Relaxed structures from a DFT study of Mo(NH2)(PF3) adsorbed on Mo/N-terminated β-Mo2N(001)

They can include metastable forms and reference structures, such as a clean host or a free molecule. Learned potentials proposed many of the starting structures, and made any amorphous part.

A slab (F3H2Mo73N37P), relaxed in rev-vdW-DF2 with the first 72 atoms held:
116
Lattice="12.0037 0 0 -3.0009 9.0027 0 0 0 27.5" pbc="T T F"
Mo 1.511 1.5 6
Mo 7.512 1.5 6
Mo -1.49 4.501 6
Mo 4.511 4.501 6
Mo 1.51 7.502 6
Mo 7.512 7.502 6
N 0.01 0 6.094
N 6.012 0 6.094
N 3.011 3.001 6.094
N 9.013 3.001 6.094
N 0.01 6.002 6.094
N 6.012 6.002 6.094
Mo 4.511 1.5 6.189
Mo 10.513 1.5 6.189
Mo 1.511 4.501 6.189
Mo 7.512 4.501 6.189
Mo -1.49 7.502 6.189
Mo 4.511 7.502 6.189
Mo 3.011 0 7.997
Mo 9.013 0 7.997
Mo 0.01 3.001 7.997
Mo 6.012 3.001 7.997
Mo 3.011 6.002 7.997
Mo 9.013 6.002 7.997
N 1.511 1.5 8.091
N 7.512 1.5 8.091
N -1.49 4.501 8.091
N 4.511 4.501 8.091
N 1.51 7.502 8.091
N 7.512 7.502 8.091
Mo 0.01 0 8.185
Mo 6.012 0 8.185
Mo 3.011 3.001 8.185
Mo 9.013 3.001 8.185
Mo 0.01 6.002 8.185
Mo 6.012 6.002 8.185
Mo 4.511 1.5 9.993
Mo 10.513 1.5 9.993
Mo 1.511 4.501 9.993
Mo 7.512 4.501 9.993
Mo -1.49 7.502 9.993
Mo 4.511 7.502 9.993
N 3.011 0 10.088
N 9.013 0 10.088
N 0.01 3.001 10.088
N 6.012 3.001 10.088
N 3.011 6.002 10.088
N 9.013 6.002 10.088
Mo 1.511 1.5 10.182
Mo 7.512 1.5 10.182
Mo -1.49 4.501 10.182
Mo 4.511 4.501 10.182
Mo 1.51 7.502 10.182
Mo 7.512 7.502 10.182
Mo 0.01 0 11.99
Mo 6.012 0 11.99
Mo 3.011 3.001 11.99
Mo 9.013 3.001 11.99
Mo 0.01 6.002 11.99
Mo 6.012 6.002 11.99
N 4.511 1.5 12.084
N 10.513 1.5 12.084
N 1.511 4.501 12.084
N 7.512 4.501 12.084
N -1.49 7.502 12.084
N 4.511 7.502 12.084
Mo 3.011 0 12.178
Mo 9.013 0 12.178
Mo 0.01 3.001 12.178
Mo 6.012 3.001 12.178
Mo 3.011 6.002 12.178
Mo 9.013 6.002 12.178
N 5.994 0.011 14.039
Mo 7.588 1.451 14.034
N 3.007 3.008 14.017
N -2.985 8.991 14.021
Mo 1.517 1.513 14.12
N 9.017 2.999 14.054
N 0.002 6.006 14.066
N 5.984 5.997 14.057
Mo 7.517 7.48 14.108
Mo 4.516 4.468 14.155
Mo 7.533 4.537 14.203
Mo 10.476 4.508 14.172
Mo 1.454 7.562 14.154
Mo 4.549 7.562 14.24
Mo 4.447 1.489 14.256
Mo 10.534 1.451 14.277
Mo 1.485 4.472 14.274
Mo -1.488 7.541 14.269
Mo 2.923 6.125 15.931
Mo 2.99 0.03 15.971
Mo 0.025 3.019 15.957
Mo 5.968 8.94 15.963
Mo 2.981 9.002 16.025
Mo 0.021 0.023 16.144
Mo 6.133 2.936 16.061
Mo 9.067 3.047 16.146
Mo 6.066 5.936 16.12
Mo 8.923 5.888 16.05
Mo 0.041 6.028 16.053
N 7.557 1.43 16.175
N 1.524 1.537 16.241
Mo 3.04 2.998 16.153
N 7.525 7.543 16.211
N -1.409 4.538 16.301
N 4.302 4.76 16.29
N 1.438 7.6 16.382
P 7.511 4.597 17.636
F 9.633 2.4 17.9
F 11.975 0.069 18.048
Mo 5.177 3.91 17.991
N 3.109 3.291 18.27
H 2.456 3.991 18.633
H 3.06 2.481 18.896
F 5.438 3.091 19.699

A slab (F3H2Mo73N37P), relaxed in rev-vdW-DF2 with the first 72 atoms held:
116
Lattice="12.0037 0 0 -3.0009 9.0027 0 0 0 27.5" pbc="T T F"
Mo 1.511 1.5 6
Mo 7.512 1.5 6
Mo -1.49 4.501 6
Mo 4.511 4.501 6
Mo 1.51 7.502 6
Mo 7.512 7.502 6
N 0.01 0 6.094
N 6.012 0 6.094
N 3.011 3.001 6.094
N 9.013 3.001 6.094
N 0.01 6.002 6.094
N 6.012 6.002 6.094
Mo 4.511 1.5 6.189
Mo 10.513 1.5 6.189
Mo 1.511 4.501 6.189
Mo 7.512 4.501 6.189
Mo -1.49 7.502 6.189
Mo 4.511 7.502 6.189
Mo 3.011 0 7.997
Mo 9.013 0 7.997
Mo 0.01 3.001 7.997
Mo 6.012 3.001 7.997
Mo 3.011 6.002 7.997
Mo 9.013 6.002 7.997
N 1.511 1.5 8.091
N 7.512 1.5 8.091
N -1.49 4.501 8.091
N 4.511 4.501 8.091
N 1.51 7.502 8.091
N 7.512 7.502 8.091
Mo 0.01 0 8.185
Mo 6.012 0 8.185
Mo 3.011 3.001 8.185
Mo 9.013 3.001 8.185
Mo 0.01 6.002 8.185
Mo 6.012 6.002 8.185
Mo 4.511 1.5 9.993
Mo 10.513 1.5 9.993
Mo 1.511 4.501 9.993
Mo 7.512 4.501 9.993
Mo -1.49 7.502 9.993
Mo 4.511 7.502 9.993
N 3.011 0 10.088
N 9.013 0 10.088
N 0.01 3.001 10.088
N 6.012 3.001 10.088
N 3.011 6.002 10.088
N 9.013 6.002 10.088
Mo 1.511 1.5 10.182
Mo 7.512 1.5 10.182
Mo -1.49 4.501 10.182
Mo 4.511 4.501 10.182
Mo 1.51 7.502 10.182
Mo 7.512 7.502 10.182
Mo 0.01 0 11.99
Mo 6.012 0 11.99
Mo 3.011 3.001 11.99
Mo 9.013 3.001 11.99
Mo 0.01 6.002 11.99
Mo 6.012 6.002 11.99
N 4.511 1.5 12.084
N 10.513 1.5 12.084
N 1.511 4.501 12.084
N 7.512 4.501 12.084
N -1.49 7.502 12.084
N 4.511 7.502 12.084
Mo 3.011 0 12.178
Mo 9.013 0 12.178
Mo 0.01 3.001 12.178
Mo 6.012 3.001 12.178
Mo 3.011 6.002 12.178
Mo 9.013 6.002 12.178
N 0.003 0.007 14.024
N 3.021 3.001 14.046
N 3.012 8.993 14.023
Mo 1.449 1.557 14.053
N 9.013 2.999 14.067
N 0.012 6.013 14.07
N 6.022 5.998 14.067
Mo 1.48 7.545 14.118
Mo 7.489 1.469 14.169
Mo -1.486 4.53 14.178
Mo 4.543 4.467 14.157
Mo -1.528 7.466 14.237
Mo 7.525 7.499 14.165
Mo 4.566 1.514 14.255
Mo 10.523 1.508 14.27
Mo 1.486 4.478 14.257
Mo 7.513 4.484 14.268
Mo 4.521 7.515 14.272
Mo 0.036 3.031 15.983
Mo 3.047 3.005 16.036
Mo 6.045 2.991 15.981
Mo 3.07 5.906 15.956
Mo 9.031 6.014 15.999
Mo 6.014 8.991 15.976
Mo 6.057 0.034 16.133
Mo 2.941 0.053 16.064
Mo 9.035 2.971 16.053
Mo -0.05 5.968 16.118
Mo 5.977 5.994 16.056
Mo -2.973 8.96 16.058
N 1.477 1.548 16.219
N 1.654 7.312 16.209
N 7.557 1.507 16.347
N 10.483 4.456 16.345
N 7.489 7.491 16.3
N 4.578 4.43 16.37
Mo 0.831 8.028 17.951
F 9.449 6.298 18.259
F -2.596 8.653 18.317
N 2.751 8.881 18.321
P -1.35 7.491 18.43
H 5.774 0.793 18.783
H 3.428 8.278 18.798
F -1.547 7.388 20.038

A slab (F3H2Mo73N37P), relaxed in rev-vdW-DF2 with the first 72 atoms held:
116
Lattice="12.0037 0 0 -3.0009 9.0027 0 0 0 27.5" pbc="T T F"
Mo 1.511 1.5 6
Mo 7.512 1.5 6
Mo -1.49 4.501 6
Mo 4.511 4.501 6
Mo 1.51 7.502 6
Mo 7.512 7.502 6
N 0.01 0 6.094
N 6.012 0 6.094
N 3.011 3.001 6.094
N 9.013 3.001 6.094
N 0.01 6.002 6.094
N 6.012 6.002 6.094
Mo 4.511 1.5 6.189
Mo 10.513 1.5 6.189
Mo 1.511 4.501 6.189
Mo 7.512 4.501 6.189
Mo -1.49 7.502 6.189
Mo 4.511 7.502 6.189
Mo 3.011 0 7.997
Mo 9.013 0 7.997
Mo 0.01 3.001 7.997
Mo 6.012 3.001 7.997
Mo 3.011 6.002 7.997
Mo 9.013 6.002 7.997
N 1.511 1.5 8.091
N 7.512 1.5 8.091
N -1.49 4.501 8.091
N 4.511 4.501 8.091
N 1.51 7.502 8.091
N 7.512 7.502 8.091
Mo 0.01 0 8.185
Mo 6.012 0 8.185
Mo 3.011 3.001 8.185
Mo 9.013 3.001 8.185
Mo 0.01 6.002 8.185
Mo 6.012 6.002 8.185
Mo 4.511 1.5 9.993
Mo 10.513 1.5 9.993
Mo 1.511 4.501 9.993
Mo 7.512 4.501 9.993
Mo -1.49 7.502 9.993
Mo 4.511 7.502 9.993
N 3.011 0 10.088
N 9.013 0 10.088
N 0.01 3.001 10.088
N 6.012 3.001 10.088
N 3.011 6.002 10.088
N 9.013 6.002 10.088
Mo 1.511 1.5 10.182
Mo 7.512 1.5 10.182
Mo -1.49 4.501 10.182
Mo 4.511 4.501 10.182
Mo 1.51 7.502 10.182
Mo 7.512 7.502 10.182
Mo 0.01 0 11.99
Mo 6.012 0 11.99
Mo 3.011 3.001 11.99
Mo 9.013 3.001 11.99
Mo 0.01 6.002 11.99
Mo 6.012 6.002 11.99
N 4.511 1.5 12.084
N 10.513 1.5 12.084
N 1.511 4.501 12.084
N 7.512 4.501 12.084
N -1.49 7.502 12.084
N 4.511 7.502 12.084
Mo 3.011 0 12.178
Mo 9.013 0 12.178
Mo 0.01 3.001 12.178
Mo 6.012 3.001 12.178
Mo 3.011 6.002 12.178
Mo 9.013 6.002 12.178
N 2.993 3.026 14.03
N 9.024 2.978 14.05
Mo 4.537 4.486 14.047
N 0.021 6.004 14.038
Mo 1.499 7.539 14.037
N 5.998 0.018 14.051
N 6.027 5.993 14.05
N -2.995 8.993 14.053
Mo 1.503 1.536 14.152
Mo 7.483 1.476 14.171
Mo -1.447 4.495 14.157
Mo 7.495 4.476 14.249
Mo 4.544 7.539 14.216
Mo 7.499 7.473 14.177
Mo 4.487 1.527 14.268
Mo 10.571 1.544 14.256
Mo 1.45 4.451 14.263
Mo -1.469 7.487 14.265
Mo 0.017 8.997 15.931
Mo 9.058 0.036 16.04
Mo -0.01 2.975 15.982
Mo 6.049 3.045 15.956
Mo 8.987 3.042 16.028
Mo 2.988 5.99 16.023
Mo 8.989 5.981 15.963
Mo -2.955 8.985 16.031
Mo 3.007 2.938 16.142
N 4.548 4.464 16.125
Mo 5.894 6.152 16.126
N 1.462 7.55 16.118
Mo 3.166 8.896 16.128
Mo -0.056 5.977 16.153
N 1.478 1.485 16.31
N 7.52 1.548 16.312
N 10.492 4.462 16.316
N 7.574 7.482 16.318
Mo 4.528 7.541 17.938
F 3.282 2.794 18.038
F -0.169 6.228 18.056
N 5.999 8.983 18.221
P 2.966 5.976 18.349
H 8.713 0.872 18.641
H 6.884 8.689 18.648
F 2.208 5.166 19.501

A slab (F3H2Mo73N37P), relaxed in rev-vdW-DF2 with the first 72 atoms held:
116
Lattice="12.0037 0 0 -3.0009 9.0027 0 0 0 27.5" pbc="T T F"
Mo 1.511 1.5 6
Mo 7.512 1.5 6
Mo -1.49 4.501 6
Mo 4.511 4.501 6
Mo 1.51 7.502 6
Mo 7.512 7.502 6
N 0.01 0 6.094
N 6.012 0 6.094
N 3.011 3.001 6.094
N 9.013 3.001 6.094
N 0.01 6.002 6.094
N 6.012 6.002 6.094
Mo 4.511 1.5 6.189
Mo 10.513 1.5 6.189
Mo 1.511 4.501 6.189
Mo 7.512 4.501 6.189
Mo -1.49 7.502 6.189
Mo 4.511 7.502 6.189
Mo 3.011 0 7.997
Mo 9.013 0 7.997
Mo 0.01 3.001 7.997
Mo 6.012 3.001 7.997
Mo 3.011 6.002 7.997
Mo 9.013 6.002 7.997
N 1.511 1.5 8.091
N 7.512 1.5 8.091
N -1.49 4.501 8.091
N 4.511 4.501 8.091
N 1.51 7.502 8.091
N 7.512 7.502 8.091
Mo 0.01 0 8.185
Mo 6.012 0 8.185
Mo 3.011 3.001 8.185
Mo 9.013 3.001 8.185
Mo 0.01 6.002 8.185
Mo 6.012 6.002 8.185
Mo 4.511 1.5 9.993
Mo 10.513 1.5 9.993
Mo 1.511 4.501 9.993
Mo 7.512 4.501 9.993
Mo -1.49 7.502 9.993
Mo 4.511 7.502 9.993
N 3.011 0 10.088
N 9.013 0 10.088
N 0.01 3.001 10.088
N 6.012 3.001 10.088
N 3.011 6.002 10.088
N 9.013 6.002 10.088
Mo 1.511 1.5 10.182
Mo 7.512 1.5 10.182
Mo -1.49 4.501 10.182
Mo 4.511 4.501 10.182
Mo 1.51 7.502 10.182
Mo 7.512 7.502 10.182
Mo 0.01 0 11.99
Mo 6.012 0 11.99
Mo 3.011 3.001 11.99
Mo 9.013 3.001 11.99
Mo 0.01 6.002 11.99
Mo 6.012 6.002 11.99
N 4.511 1.5 12.084
N 10.513 1.5 12.084
N 1.511 4.501 12.084
N 7.512 4.501 12.084
N -1.49 7.502 12.084
N 4.511 7.502 12.084
Mo 3.011 0 12.178
Mo 9.013 0 12.178
Mo 0.01 3.001 12.178
Mo 6.012 3.001 12.178
Mo 3.011 6.002 12.178
Mo 9.013 6.002 12.178
N 0.004 0.003 14.015
N 9 3.011 14.042
Mo -1.459 4.467 14.014
N 0.007 5.992 14.036
N 6.005 0 14.07
N 3.014 2.988 14.062
N 6.007 6.005 14.056
Mo 7.503 7.531 14.096
Mo 1.515 1.454 14.187
Mo 7.5 1.521 14.169
Mo 4.525 4.49 14.171
Mo 7.441 4.452 14.233
Mo 1.482 7.489 14.172
Mo 4.531 1.522 14.259
Mo 10.525 1.514 14.268
Mo 1.503 4.489 14.26
Mo 4.514 7.514 14.266
Mo -1.462 7.559 14.251
Mo 8.994 0.006 15.968
Mo 0.013 3.04 15.981
Mo 3.01 3.03 16.05
Mo 6.013 3.01 15.995
Mo 8.956 2.976 16.038
Mo 3.024 5.999 15.978
Mo 0.021 0.029 16.125
Mo 6.018 0.007 16.063
N 10.505 4.445 16.09
Mo 5.975 5.996 16.056
Mo -0.013 6.141 16.107
Mo -0.037 8.936 16.066
Mo 9.114 6.061 16.25
N 7.457 7.524 16.223
N 1.536 1.534 16.324
N 1.579 7.514 16.332
N 7.48 1.505 16.362
N 4.513 4.493 16.361
Mo -1.707 7.075 17.983
N -2.864 8.82 18.263
F -0.188 3.723 18.384
H 0.58 0.608 18.744
H 8.238 8.628 18.717
P -0.491 5.284 18.888
F 0.971 5.538 19.48
F -1.083 4.72 20.285

A slab (F3H2Mo73N37P), relaxed in rev-vdW-DF2 with the first 72 atoms held:
116
Lattice="12.0037 0 0 -3.0009 9.0027 0 0 0 27.5" pbc="T T F"
Mo 1.511 1.5 6
Mo 7.512 1.5 6
Mo -1.49 4.501 6
Mo 4.511 4.501 6
Mo 1.51 7.502 6
Mo 7.512 7.502 6
N 0.01 0 6.094
N 6.012 0 6.094
N 3.011 3.001 6.094
N 9.013 3.001 6.094
N 0.01 6.002 6.094
N 6.012 6.002 6.094
Mo 4.511 1.5 6.189
Mo 10.513 1.5 6.189
Mo 1.511 4.501 6.189
Mo 7.512 4.501 6.189
Mo -1.49 7.502 6.189
Mo 4.511 7.502 6.189
Mo 3.011 0 7.997
Mo 9.013 0 7.997
Mo 0.01 3.001 7.997
Mo 6.012 3.001 7.997
Mo 3.011 6.002 7.997
Mo 9.013 6.002 7.997
N 1.511 1.5 8.091
N 7.512 1.5 8.091
N -1.49 4.501 8.091
N 4.511 4.501 8.091
N 1.51 7.502 8.091
N 7.512 7.502 8.091
Mo 0.01 0 8.185
Mo 6.012 0 8.185
Mo 3.011 3.001 8.185
Mo 9.013 3.001 8.185
Mo 0.01 6.002 8.185
Mo 6.012 6.002 8.185
Mo 4.511 1.5 9.993
Mo 10.513 1.5 9.993
Mo 1.511 4.501 9.993
Mo 7.512 4.501 9.993
Mo -1.49 7.502 9.993
Mo 4.511 7.502 9.993
N 3.011 0 10.088
N 9.013 0 10.088
N 0.01 3.001 10.088
N 6.012 3.001 10.088
N 3.011 6.002 10.088
N 9.013 6.002 10.088
Mo 1.511 1.5 10.182
Mo 7.512 1.5 10.182
Mo -1.49 4.501 10.182
Mo 4.511 4.501 10.182
Mo 1.51 7.502 10.182
Mo 7.512 7.502 10.182
Mo 0.01 0 11.99
Mo 6.012 0 11.99
Mo 3.011 3.001 11.99
Mo 9.013 3.001 11.99
Mo 0.01 6.002 11.99
Mo 6.012 6.002 11.99
N 4.511 1.5 12.084
N 10.513 1.5 12.084
N 1.511 4.501 12.084
N 7.512 4.501 12.084
N -1.49 7.502 12.084
N 4.511 7.502 12.084
Mo 3.011 0 12.178
Mo 9.013 0 12.178
Mo 0.01 3.001 12.178
Mo 6.012 3.001 12.178
Mo 3.011 6.002 12.178
Mo 9.013 6.002 12.178
Mo 7.469 1.565 14.046
N 9.012 2.998 14.029
N 6.013 5.993 14.043
N 3.009 8.996 14.044
N 3.013 2.995 14.058
N 0.018 5.979 14.067
Mo 7.537 7.477 14.118
N -2.985 8.992 14.053
Mo 1.491 1.514 14.155
Mo 10.561 1.548 14.249
Mo 4.51 4.523 14.161
Mo 10.502 4.454 14.197
Mo 4.434 7.423 14.219
Mo -1.501 7.458 14.249
Mo 1.52 7.492 14.167
Mo 4.529 1.513 14.256
Mo 1.536 4.514 14.257
Mo 7.516 4.509 14.291
Mo 8.956 0.017 15.978
Mo -0.006 2.94 16.044
Mo 5.981 2.999 15.97
Mo 2.987 5.981 15.982
Mo 9.029 6.007 15.992
Mo 0.006 8.977 15.965
Mo 2.977 8.978 16.042
Mo 0.117 0.068 16.094
Mo 3.038 2.986 16.052
Mo 0.011 6.008 16.059
Mo 6.011 6.053 16.081
N 7.43 1.541 16.168
Mo 9.101 2.964 16.155
N 7.574 7.486 16.233
N 1.594 1.524 16.336
N -1.452 4.514 16.346
N 4.499 4.537 16.318
N 1.504 7.49 16.35
Mo 10.181 0.763 17.787
N 9.244 2.617 18.29
F 5.854 6.607 18.37
H 8.364 2.551 18.808
H 9.825 3.32 18.761
P 5.866 8.223 18.9
F 4.257 8.305 19.004
F 6.058 7.753 20.424
